Relaxed structures: F-43m CuCl(110) on Fd-3m La2Hf2O7(110)

4 cells of CuCl(110) on 1 of La2Hf2O7(110), with [1-10] along [1-10]; the film is strained by +0.7% and +0.7% in the plane and −0.9% along its normal. The learned potential PET-MAD placed the film on the substrate, for up to three pairs of terminations. DFT then relaxed up to 6 Å on each side of the interface, with the rest of the substrate held and the rest of the film rigid, and the same atoms of each slab alone.

The interface (48 Cl, 48 Cu, 20 Hf, 20 La and 70 O atoms), relaxed in r2SCAN+rVV10:
206
Lattice="7.5917 0 0 0 10.7363 0 0 0 56" pbc="T T F"
O 1.687 8.109 7.077
O 5.905 8.106 7.082
La 3.79 9.571 7.287
Hf 7.59 9.229 7.421
O 1.476 0.012 7.638
O 6.118 0.011 7.636
O 3.797 0.723 8.915
La 1.924 6.697 9.049
La 5.668 6.697 9.047
O 3.793 8.301 9.104
Hf 1.805 1.203 9.239
Hf 5.788 1.2 9.239
O 0 2.124 9.169
O 3.796 5.185 9.158
O 0.001 5.505 9.186
O 0.002 8.545 9.233
O 2.256 2.701 10.604
O 5.335 2.703 10.601
O 1.581 10.7 10.74
O 6.01 10.699 10.742
La 7.59 4.045 10.904
Hf 3.795 4.097 10.929
Hf 0 9.323 11.13
La 3.795 9.255 11.145
O 2.236 5.364 11.426
O 5.355 5.362 11.428
O 1.579 8.074 11.417
O 6.014 8.072 11.414
O 3.796 0 12.95
La 1.898 1.342 12.95
La 5.694 1.342 12.95
O 0 2.684 12.95
O 3.796 3.165 12.95
O 0 5.849 12.95
Hf 1.898 6.71 12.95
Hf 5.694 6.71 12.95
O 3.796 7.572 12.95
O 0 10.256 12.95
O 2.238 5.368 14.508
O 5.354 5.368 14.508
O 1.558 8.052 14.508
O 6.034 8.052 14.508
La 0 4.026 14.848
Hf 3.796 4.026 14.848
Hf 0 9.394 14.848
La 3.796 9.394 14.848
O 1.558 0 15.188
O 6.034 0 15.188
O 2.238 2.684 15.188
O 5.354 2.684 15.188
O 3.796 0.481 16.746
Hf 1.898 1.342 16.746
Hf 5.694 1.342 16.746
O 0 2.203 16.746
O 3.796 4.887 16.746
O 0 5.368 16.746
La 1.898 6.71 16.746
La 5.694 6.71 16.746
O 3.796 8.052 16.746
O 0 8.533 16.746
O 1.558 0 18.304
O 6.034 0 18.304
O 2.238 2.684 18.304
O 5.354 2.684 18.304
La 0 4.026 18.643
Hf 3.796 4.026 18.643
Hf 0 9.394 18.643
La 3.796 9.394 18.643
O 2.238 5.368 18.983
O 5.354 5.368 18.983
O 1.558 8.052 18.983
O 6.034 8.052 18.983
O 3.796 0.015 20.537
La 1.925 1.416 20.525
La 5.667 1.416 20.526
O 0 5.864 20.503
Hf 1.884 6.666 20.532
Hf 5.708 6.666 20.531
O 3.796 7.562 20.538
O 0 2.713 20.573
O 3.796 3.188 20.566
O -0.001 10.261 20.553
O 2.229 5.355 22.073
O 5.365 5.354 22.072
O 1.554 8.04 22.088
O 6.038 8.04 22.087
La 3.797 9.223 22.311
Hf 0 9.324 22.381
La 0 4.041 22.6
Hf 3.797 4.111 22.578
O 1.62 10.703 22.748
O 2.235 2.717 22.837
O 5.356 2.716 22.838
O 5.97 10.702 22.75
Hf 1.812 1.245 24.214
Hf 5.777 1.245 24.217
O 7.591 2.141 24.336
O 3.8 5.176 24.328
O 0.003 5.522 24.3
O 7.587 8.581 24.317
La 1.927 6.701 24.435
La 5.67 6.701 24.436
O 3.797 8.275 24.385
O 3.794 0.954 24.657
O 1.514 10.689 25.749
O 6.073 10.693 25.755
Hf 7.586 9.346 26.147
La 3.787 9.726 26.186
O 1.647 8.054 26.496
O 5.937 8.059 26.502
Cl 7.36 4.84 27.782
Cl 3.56 5.097 27.86
Cu 1.522 7.652 28.269
Cu 5.892 7.672 28.282
Cl 0.024 10.286 28.66
Cl 3.838 10.176 28.945
Cu 1.84 4.219 29.007
Cu 5.708 4.123 29.054
Cu 7.463 5.967 29.759
Cu 1.924 0.228 29.899
Cu 5.795 0.205 29.936
Cl 1.108 2.383 30.049
Cu 3.729 5.612 30.014
Cl 4.881 2.358 30.08
Cl 5.423 7.425 30.348
Cl 1.642 7.466 30.385
Cu 5.597 3.814 31.605
Cu 1.736 3.859 31.588
Cu 1.267 9.3 31.767
Cu 5.062 9.282 31.785
Cl 7.32 5.154 32.034
Cl 6.985 10.573 31.982
Cl 3.177 10.552 32.057
Cl 3.518 5.08 32.167
Cu 3.332 1.303 33.786
Cu 7.128 1.303 33.786
Cl 1.432 2.619 33.788
Cl 5.228 2.619 33.788
Cu 3.332 6.671 33.786
Cu 7.128 6.671 33.786
Cl 1.432 7.987 33.788
Cl 5.228 7.987 33.788
Cu 1.435 3.987 35.653
Cu 5.23 3.987 35.653
Cl 3.33 5.303 35.654
Cl 7.125 5.303 35.654
Cu 1.435 9.355 35.653
Cu 5.23 9.355 35.653
Cl 3.33 10.671 35.654
Cl 7.125 10.671 35.654
Cu 3.332 1.303 37.519
Cu 7.128 1.303 37.519
Cl 1.432 2.619 37.521
Cl 5.228 2.619 37.521
Cu 3.332 6.671 37.519
Cu 7.128 6.671 37.519
Cl 1.432 7.987 37.521
Cl 5.228 7.987 37.521
Cu 1.435 3.987 39.385
Cu 5.23 3.987 39.385
Cl 3.33 5.303 39.387
Cl 7.125 5.303 39.387
Cu 1.435 9.355 39.385
Cu 5.23 9.355 39.385
Cl 3.33 10.671 39.387
Cl 7.125 10.671 39.387
Cu 3.332 1.303 41.251
Cu 7.128 1.303 41.251
Cl 1.432 2.619 41.253
Cl 5.228 2.619 41.253
Cu 3.332 6.671 41.251
Cu 7.128 6.671 41.251
Cl 1.432 7.987 41.253
Cl 5.228 7.987 41.253
Cu 1.435 3.987 43.118
Cu 5.23 3.987 43.118
Cl 3.33 5.303 43.119
Cl 7.125 5.303 43.119
Cu 1.435 9.355 43.118
Cu 5.23 9.355 43.118
Cl 3.33 10.671 43.119
Cl 7.125 10.671 43.119
Cl 1.429 2.414 44.798
Cl 5.224 2.414 44.798
Cl 1.429 7.782 44.798
Cl 5.224 7.782 44.798
Cu 3.325 1.179 45.338
Cu 7.121 1.179 45.338
Cu 3.325 6.547 45.338
Cu 7.121 6.547 45.338
Cl 3.338 4.84 46.809
Cl 7.134 4.84 46.809
Cl 3.338 10.208 46.809
Cl 7.134 10.208 46.809
Cu 1.453 3.145 46.916
Cu 5.249 3.145 46.916
Cu 1.453 8.513 46.916
Cu 5.249 8.513 46.916
Cu 3.344 1.511 47.872
Cu 7.14 1.511 47.872
Cu 3.344 6.879 47.872
Cu 7.14 6.879 47.872
Cl 1.444 2.25 48.934
Cl 5.239 2.25 48.934
Cl 1.444 7.618 48.934
Cl 5.239 7.618 48.934

The strained slab of F-43m CuCl(110) alone (48 Cl and 48 Cu atoms), relaxed in r2SCAN+rVV10:
96
Lattice="7.5917 0 0 0 10.7363 0 0 0 34.56" pbc="T T F"
Cl 3.203 4.93 6.804
Cl 7.002 4.894 6.803
Cl 3.376 10.282 6.796
Cl 7.171 10.3 6.803
Cu 1.292 4.173 7.867
Cu 5.078 4.166 7.854
Cu 1.494 9.543 7.86
Cu 5.288 9.549 7.863
Cu 3.385 0.423 8.824
Cu 7.174 0.434 8.829
Cu 3.174 5.797 8.83
Cu 6.944 5.786 8.82
Cl 1.428 2.139 8.921
Cl 5.22 2.139 8.921
Cl 1.362 7.51 8.917
Cl 5.16 7.508 8.918
Cu 1.39 3.831 10.406
Cu 5.188 3.841 10.393
Cu 1.461 9.202 10.4
Cu 5.254 9.199 10.405
Cl 3.301 5.088 10.946
Cl 7.1 5.091 10.942
Cl 3.331 10.457 10.945
Cl 7.128 10.456 10.947
Cu 3.319 1.298 12.617
Cu 7.115 1.298 12.617
Cl 1.418 2.614 12.619
Cl 5.214 2.614 12.619
Cu 3.319 6.666 12.617
Cu 7.115 6.666 12.617
Cl 1.418 7.982 12.619
Cl 5.214 7.982 12.619
Cu 1.421 3.982 14.483
Cu 5.217 3.982 14.483
Cl 3.316 5.298 14.485
Cl 7.112 5.298 14.485
Cu 1.421 9.35 14.483
Cu 5.217 9.35 14.483
Cl 3.316 10.666 14.485
Cl 7.112 10.666 14.485
Cu 3.319 1.298 16.349
Cu 7.115 1.298 16.349
Cu 3.319 6.666 16.349
Cu 7.115 6.666 16.349
Cl 1.418 2.614 16.351
Cl 5.214 2.614 16.351
Cl 1.418 7.982 16.351
Cl 5.214 7.982 16.351
Cu 1.421 3.982 18.216
Cu 5.217 3.982 18.216
Cl 3.316 5.298 18.217
Cl 7.112 5.298 18.217
Cu 1.421 9.35 18.216
Cu 5.217 9.35 18.216
Cl 3.316 10.666 18.217
Cl 7.112 10.666 18.217
Cu 3.319 1.298 20.082
Cu 7.115 1.298 20.082
Cl 1.418 2.614 20.084
Cl 5.214 2.614 20.084
Cu 3.319 6.666 20.082
Cu 7.115 6.666 20.082
Cl 1.418 7.982 20.084
Cl 5.214 7.982 20.084
Cu 1.421 3.982 21.948
Cu 5.217 3.982 21.948
Cl 3.316 5.298 21.95
Cl 7.112 5.298 21.95
Cu 1.421 9.35 21.948
Cu 5.217 9.35 21.948
Cl 3.316 10.666 21.95
Cl 7.112 10.666 21.95
Cl 1.415 2.408 23.628
Cl 5.211 2.408 23.628
Cl 1.415 7.776 23.628
Cl 5.211 7.776 23.628
Cu 3.311 1.173 24.168
Cu 7.107 1.173 24.168
Cu 3.311 6.541 24.168
Cu 7.107 6.541 24.168
Cl 3.325 4.834 25.639
Cl 7.121 4.834 25.639
Cl 3.325 10.202 25.639
Cl 7.121 10.202 25.639
Cu 1.44 3.139 25.746
Cu 5.236 3.139 25.746
Cu 1.44 8.507 25.746
Cu 5.236 8.507 25.746
Cu 3.331 1.506 26.702
Cu 7.127 1.506 26.702
Cu 3.331 6.874 26.702
Cu 7.127 6.874 26.702
Cl 1.43 2.245 27.764
Cl 5.226 2.245 27.764
Cl 1.43 7.613 27.764
Cl 5.226 7.613 27.764
